Relaxed structures: Pm-3m RuAl(100) on Fmmm Rb2P3(111)

6 cells of RuAl(100) on 1 of Rb2P3(111), with [01-2] along [1-10]; the film is strained by +2.1% and −3.5% in the plane and +1.1% along its normal. The learned potential PET-MAD placed the film on the substrate, for up to three pairs of terminations. DFT then relaxed up to 6 Å on each side of the interface, with the rest of the substrate held and the rest of the film rigid, and the same atoms of each slab alone.

The interface (24 Al, 24 P, 16 Rb and 24 Ru atoms), relaxed in r2SCAN+rVV10:
88
Lattice="6.5616 0 0 3.0588 7.9866 0 0 0 46.08" pbc="T T F"
P 6.481 0.914 6.614
Rb 3.228 2.041 6.622
Rb 5.075 6.059 6.926
P 6.439 2.894 7.428
P 8.319 7.362 7.472
P 5.204 3.353 9.145
P 7.011 7.828 9.123
Rb 1.925 4.694 9.821
Rb 0.619 0.663 10.007
P 3.942 1.818 9.988
P 3.437 6.284 12.602
Rb 6.76 7.463 12.597
Rb 5.452 3.385 12.785
P 2.171 4.736 13.392
P 0.378 0.255 13.482
P 7.467 5.173 15.074
P 5.674 0.693 15.164
Rb 2.393 2.044 15.771
Rb 4.143 5.952 15.959
P 7.467 7.131 15.954
P 3.881 3.601 18.574
Rb 7.204 4.78 18.569
Rb 5.896 0.702 18.757
P 2.615 2.053 19.364
P 3.881 5.559 19.454
P 1.349 2.49 21.045
P 2.615 5.996 21.135
Rb 5.896 7.347 21.742
Rb 4.587 3.269 21.931
P 7.91 4.449 21.925
Rb 0.919 2.039 24.376
Rb 3.156 5.971 24.428
P 4.059 1.088 24.697
P 4.079 3.086 25.63
P 5.811 7.593 25.635
Rb 7.061 4.634 26.309
Rb 5.995 0.088 26.812
P 4.366 3.364 27.946
P 5.972 7.25 28.013
P 1.583 2.116 28.171
Ru 3.595 1.359 29.011
Ru 5.063 5.337 29.018
Ru 2.44 4.045 29.149
Ru 1.031 0.062 29.221
Ru 6.226 2.658 29.175
Ru 7.807 6.563 29.267
Al 5.521 0.654 30.629
Al 6.95 4.637 30.634
Al 1.717 2.032 30.735
Al 3.278 6.022 30.678
Al 4.32 3.353 30.751
Al 5.91 7.314 30.751
Ru 0.907 0.029 32.182
Ru 3.619 1.333 32.18
Ru 6.285 2.664 32.177
Ru 2.404 4.029 32.169
Ru 5.127 5.331 32.212
Ru 7.84 6.645 32.175
Al 5.535 0.665 33.683
Al 1.671 2.018 33.675
Al 4.349 3.335 33.679
Al 7.061 4.666 33.69
Al 3.192 6.009 33.69
Al 5.903 7.334 33.679
Ru 0.902 0.011 35.175
Ru 3.599 1.343 35.175
Ru 6.296 2.674 35.175
Ru 2.432 4.005 35.175
Ru 5.128 5.336 35.175
Ru 7.825 6.667 35.175
Al 5.531 0.678 36.64
Al 1.667 2.009 36.64
Al 4.364 3.34 36.64
Al 7.06 4.671 36.64
Al 3.196 6.002 36.64
Al 5.893 7.333 36.64
Ru 0.901 0.011 38.196
Ru 3.598 1.342 38.196
Ru 6.295 2.673 38.196
Ru 2.43 4.004 38.196
Ru 5.127 5.335 38.196
Ru 7.824 6.666 38.196
Al 5.53 0.679 39.487
Al 1.665 2.011 39.487
Al 4.362 3.342 39.487
Al 7.059 4.673 39.487
Al 3.195 6.004 39.487
Al 5.892 7.335 39.487

The slab of Fmmm Rb2P3(111) alone (24 P and 16 Rb atoms), relaxed in r2SCAN+rVV10:
40
Lattice="6.5616 0 0 3.0588 7.9866 0 0 0 34.56" pbc="T T F"
P 6.481 0.914 6.629
Rb 3.228 2.041 6.637
Rb 5.075 6.059 6.941
P 6.439 2.894 7.443
P 8.319 7.362 7.487
P 7.011 7.828 9.138
P 5.204 3.353 9.16
Rb 1.925 4.694 9.836
Rb 0.619 0.663 10.022
P 3.942 1.818 10.003
P 3.437 6.284 12.618
Rb 6.76 7.463 12.612
Rb 5.452 3.385 12.8
P 2.171 4.736 13.407
P 0.378 0.255 13.497
P 7.467 5.173 15.089
P 5.674 0.693 15.179
Rb 2.393 2.044 15.786
Rb 4.143 5.952 15.974
P 7.467 7.131 15.969
P 3.881 3.601 18.589
Rb 7.204 4.78 18.584
Rb 5.896 0.702 18.772
P 2.615 2.053 19.379
P 3.881 5.559 19.469
P 1.349 2.49 21.06
P 2.615 5.996 21.151
Rb 5.896 7.347 21.758
Rb 4.587 3.269 21.946
P 7.91 4.449 21.94
Rb 1.107 2.075 24.549
P 4.362 0.92 24.571
Rb 2.851 6.048 24.721
P 4.3 2.918 25.391
P 6.133 7.375 25.39
P 3.025 3.374 27.072
P 4.888 7.832 27.101
Rb 6.253 4.673 27.61
Rb 5.053 0.722 27.891
P 1.826 1.821 27.958

The strained slab of Pm-3m RuAl(100) alone (24 Al and 24 Ru atoms), relaxed in r2SCAN+rVV10:
48
Lattice="6.5616 0 0 3.0588 7.9866 0 0 0 24" pbc="T T F"
Ru 0.946 0.301 6.89
Ru 3.571 1.034 6.889
Ru 2.475 4.295 6.89
Ru 5.1 5.028 6.889
Ru 6.307 2.669 6.953
Ru 7.837 6.663 6.953
Al 5.54 0.671 8.398
Al 1.745 2.121 8.354
Al 4.303 3.211 8.354
Al 7.069 4.664 8.398
Al 3.274 6.114 8.355
Al 5.832 7.204 8.354
Ru 0.929 0.055 9.823
Ru 3.589 1.285 9.823
Ru 6.305 2.667 9.82
Ru 2.459 4.048 9.823
Ru 5.119 5.278 9.823
Ru 7.834 6.66 9.82
Al 5.54 0.67 11.338
Al 1.685 2.026 11.331
Al 4.363 3.307 11.331
Al 7.07 4.663 11.338
Al 3.214 6.019 11.331
Al 5.893 7.301 11.332
Ru 0.911 0.004 12.813
Ru 3.608 1.335 12.813
Ru 6.305 2.666 12.813
Ru 2.44 3.998 12.813
Ru 5.137 5.329 12.813
Ru 7.834 6.66 12.813
Al 5.54 0.67 14.278
Al 1.675 2.002 14.278
Al 4.372 3.333 14.278
Al 7.069 4.664 14.278
Al 3.205 5.995 14.278
Al 5.902 7.326 14.278
Ru 0.909 0.004 15.834
Ru 3.606 1.335 15.834
Ru 6.303 2.666 15.834
Ru 2.439 3.997 15.834
Ru 5.136 5.328 15.834
Ru 7.833 6.659 15.834
Al 5.539 0.672 17.125
Al 1.674 2.003 17.125
Al 4.371 3.335 17.125
Al 7.068 4.666 17.125
Al 3.203 5.997 17.125
Al 5.9 7.328 17.125
